Relaxed structures: Im-3m Mo(111) on I4/mmm Dy2O2Te(103)

6 cells of Mo(111) on 3 of Dy2O2Te(103), with [01-1] along [3-1-1]; the film is strained by +0.2% and −3.6% in the plane and +1.5% along its normal. The learned potential PET-MAD placed the film on the substrate, for up to three pairs of terminations. DFT then relaxed up to 6 Å on each side of the interface, with the rest of the substrate held and the rest of the film rigid, and the same atoms of each slab alone.

The interface (Dy48Mo78O48Te24), relaxed in r2SCAN+rVV10:
198
Lattice="1.9493 8.5114 0 -11.6956 0 0 0 0 48" pbc="T T F"
O -9.745 6.576 7.193
O -5.846 6.576 7.193
O -1.948 6.576 7.193
Te -7.804 1.752 7.854
Te -3.906 1.752 7.854
Te -0.007 1.752 7.854
Dy -7.8 7.363 7.91
Dy -3.901 7.363 7.91
Dy -0.003 7.363 7.91
Dy -9.748 4.472 7.976
Dy -5.85 4.472 7.976
Dy -1.951 4.472 7.976
O -7.798 5.288 8.635
O -3.899 5.288 8.635
O -0.001 5.288 8.635
O -9.746 4.005 10.094
O -5.848 4.005 10.094
O -1.949 4.005 10.094
Dy -9.748 1.834 10.657
Dy -5.849 1.834 10.657
Dy -1.951 1.834 10.657
Te -9.744 7.575 10.697
Te -5.846 7.575 10.697
Te -1.947 7.575 10.697
Dy -7.798 4.767 10.838
Dy -3.9 4.767 10.838
Dy -0.001 4.767 10.838
O -7.797 2.636 11.447
O -3.899 2.636 11.447
O 0 2.636 11.447
O -9.746 1.295 12.848
O -5.848 1.295 12.848
O -1.949 1.295 12.848
Dy -7.797 7.679 13.519
Dy -3.898 7.679 13.519
Dy 0 7.679 13.519
Dy -7.797 2.084 13.594
Dy -3.898 2.084 13.594
Dy 0 2.084 13.594
Te -9.746 4.881 13.556
Te -5.848 4.881 13.556
Te -1.949 4.881 13.556
O -9.746 8.467 14.264
O -5.848 8.467 14.264
O -1.949 8.467 14.264
O -7.797 7.128 15.681
O -3.899 7.128 15.681
O 0 7.128 15.681
Te -9.746 2.203 16.389
Te -5.848 2.203 16.389
Te -1.949 2.203 16.389
Dy -7.797 5 16.351
Dy -3.899 5 16.351
Dy 0 5 16.351
Dy -9.746 7.917 16.426
Dy -5.848 7.917 16.426
Dy -1.949 7.917 16.426
O -9.746 5.789 17.097
O -5.848 5.789 17.097
O -1.949 5.789 17.097
O -7.797 4.449 18.513
O -3.899 4.449 18.513
O 0 4.449 18.513
Dy -7.797 2.321 19.184
Dy -3.898 2.321 19.184
Dy 0 2.321 19.184
Te -7.797 8.036 19.222
Te -3.898 8.036 19.222
Te 0 8.036 19.222
Dy -9.746 5.238 19.259
Dy -5.848 5.238 19.259
Dy -1.949 5.238 19.259
O -9.746 3.11 19.93
O -5.848 3.11 19.93
O -1.949 3.11 19.93
O -7.797 1.771 21.346
O -3.898 1.771 21.346
O 0 1.771 21.346
Dy -9.746 8.154 22.017
Dy -5.848 8.154 22.017
Dy -1.949 8.154 22.017
Dy -9.746 2.559 22.092
Dy -5.848 2.559 22.092
Dy -1.949 2.559 22.092
Te -7.797 5.357 22.054
Te -3.898 5.357 22.054
Te 0 5.357 22.054
O -9.746 0.432 22.762
O -5.848 0.432 22.762
O -1.949 0.432 22.762
O -9.75 7.593 24.153
O -5.836 7.59 24.165
O -1.96 7.584 24.194
Te -7.802 2.734 24.844
Dy -9.742 5.469 24.816
Te -0.005 2.691 24.864
Dy -5.853 5.448 24.865
Dy -1.965 5.452 24.879
Dy -7.798 8.397 24.898
Dy -3.9 8.385 24.93
Dy 0.004 8.372 24.912
Te -3.897 2.552 25.108
O -7.779 6.279 25.541
O -3.912 6.245 25.614
O -0.018 6.247 25.569
O -9.687 4.932 26.987
O -5.9 4.848 27.052
O -1.967 4.889 27.072
Te -7.77 0.099 27.501
Dy -9.56 2.812 27.603
Te 1.898 8.509 27.562
Dy -1.865 2.764 27.719
Dy 0.018 5.702 27.735
Dy -7.833 5.852 27.715
Dy -3.978 5.631 27.778
Dy -5.877 2.792 28.092
Te -2.035 8.371 28.14
O 0.146 3.487 28.255
O -3.835 3.473 28.651
O -7.827 3.725 28.711
Mo -7.865 0.46 30.189
Mo -3.515 1.905 30.203
Mo 0.491 3.405 30.221
Mo 1.651 7.698 30.216
Mo -6.795 4.854 30.329
Mo -2.373 6.338 30.266
Mo -8.605 2.909 30.836
Mo -4.267 4.372 30.842
Mo -5.287 0.126 30.937
Mo -1.094 1.502 31.041
Mo -0.017 5.79 31.044
Mo -7.591 7.188 31.013
Mo -6.074 2.43 31.799
Mo -9.31 5.276 31.845
Mo -5.044 6.707 31.794
Mo -10.268 1.061 31.851
Mo -1.84 3.874 31.882
Mo -0.817 8.136 31.938
Mo -7.766 0.565 32.786
Mo -3.569 2 32.779
Mo -6.779 4.795 32.782
Mo -2.561 6.235 32.785
Mo 1.669 7.651 32.845
Mo 0.682 3.394 32.86
Mo -5.286 0.087 33.69
Mo -1.049 1.507 33.742
Mo -8.522 2.911 33.69
Mo -4.31 4.352 33.672
Mo -7.533 7.175 33.714
Mo -0.065 5.753 33.757
Mo -10.25 1.017 34.648
Mo -6.032 2.443 34.623
Mo -1.822 3.859 34.643
Mo -9.26 5.272 34.642
Mo -5.053 6.697 34.628
Mo -0.846 8.126 34.644
Mo -7.753 0.545 35.557
Mo -3.53 1.964 35.557
Mo 0.694 3.382 35.557
Mo -6.778 4.801 35.557
Mo -2.555 6.219 35.557
Mo 1.668 7.638 35.557
Mo -5.262 0.074 36.519
Mo -1.039 1.493 36.519
Mo -8.511 2.912 36.519
Mo -4.287 4.33 36.519
Mo -0.064 5.749 36.519
Mo -7.536 7.167 36.519
Mo -10.243 1.015 37.421
Mo -6.02 2.434 37.421
Mo -1.796 3.852 37.421
Mo -9.269 5.271 37.421
Mo -5.045 6.689 37.421
Mo -0.822 8.108 37.421
Mo -7.752 0.545 38.333
Mo -3.529 1.963 38.333
Mo 0.695 3.382 38.333
Mo -6.778 4.801 38.333
Mo -2.554 6.219 38.333
Mo 1.669 7.638 38.333
Mo -5.261 0.074 39.339
Mo -1.038 1.493 39.339
Mo -8.51 2.912 39.339
Mo -4.287 4.33 39.339
Mo -0.063 5.749 39.339
Mo -7.535 7.167 39.339
Mo -10.245 1.01 40.106
Mo -6.021 2.429 40.106
Mo -1.798 3.847 40.106
Mo -9.27 5.266 40.106
Mo -5.047 6.684 40.106
Mo -0.823 8.103 40.106
Mo -7.753 0.531 40.828
Mo -3.53 1.95 40.828
Mo 0.694 3.368 40.828
Mo -6.779 4.787 40.828
Mo -2.555 6.205 40.828
Mo 1.668 7.624 40.828

The strained slab of Im-3m Mo(111) alone (Mo78), relaxed in r2SCAN+rVV10:
78
Lattice="1.9493 8.5114 0 -11.6956 0 0 0 0 24" pbc="T T F"
Mo -7.786 0.554 6.716
Mo -3.563 1.973 6.715
Mo 0.661 3.391 6.715
Mo -6.811 4.81 6.716
Mo -2.588 6.228 6.716
Mo 1.635 7.647 6.716
Mo -5.29 0.09 7.457
Mo -1.067 1.509 7.457
Mo -8.539 2.927 7.457
Mo -4.316 4.346 7.457
Mo -0.092 5.764 7.457
Mo -7.564 7.183 7.457
Mo -10.282 1.022 8.21
Mo -6.058 2.441 8.21
Mo -1.835 3.859 8.21
Mo -9.307 5.278 8.21
Mo -5.084 6.697 8.21
Mo -0.86 8.115 8.21
Mo -7.779 0.551 9.217
Mo -3.555 1.97 9.217
Mo 0.668 3.388 9.217
Mo -6.804 4.807 9.217
Mo -2.581 6.225 9.217
Mo 1.642 7.644 9.217
Mo -5.284 0.081 10.119
Mo -1.061 1.499 10.119
Mo -8.533 2.918 10.119
Mo -4.309 4.336 10.119
Mo -0.086 5.755 10.119
Mo -7.558 7.173 10.119
Mo -10.269 1.016 11.066
Mo -6.046 2.435 11.066
Mo -1.822 3.853 11.066
Mo -9.294 5.272 11.066
Mo -5.071 6.691 11.066
Mo -0.848 8.109 11.066
Mo -7.768 0.537 11.993
Mo -3.545 1.956 11.993
Mo 0.679 3.374 11.993
Mo -6.794 4.793 11.993
Mo -2.57 6.211 11.993
Mo 1.653 7.63 11.993
Mo -5.277 0.066 12.955
Mo -1.054 1.485 12.955
Mo -8.526 2.903 12.955
Mo -4.303 4.322 12.955
Mo -0.079 5.74 12.955
Mo -7.551 7.159 12.955
Mo -10.258 1.007 13.857
Mo -6.035 2.426 13.857
Mo -1.812 3.844 13.857
Mo -9.284 5.263 13.857
Mo -5.061 6.681 13.857
Mo -0.837 8.1 13.857
Mo -7.767 0.537 14.768
Mo -3.544 1.955 14.768
Mo 0.679 3.374 14.768
Mo -6.793 4.792 14.768
Mo -2.569 6.211 14.768
Mo 1.654 7.63 14.768
Mo -5.277 0.066 15.774
Mo -1.053 1.485 15.774
Mo -8.525 2.903 15.774
Mo -4.302 4.322 15.774
Mo -0.079 5.74 15.774
Mo -7.551 7.159 15.774
Mo -10.26 1.002 16.541
Mo -6.036 2.42 16.541
Mo -1.813 3.839 16.541
Mo -9.285 5.257 16.541
Mo -5.062 6.676 16.541
Mo -0.838 8.095 16.541
Mo -7.768 0.523 17.264
Mo -3.545 1.942 17.264
Mo 0.678 3.36 17.264
Mo -6.794 4.779 17.264
Mo -2.571 6.197 17.264
Mo 1.653 7.616 17.264
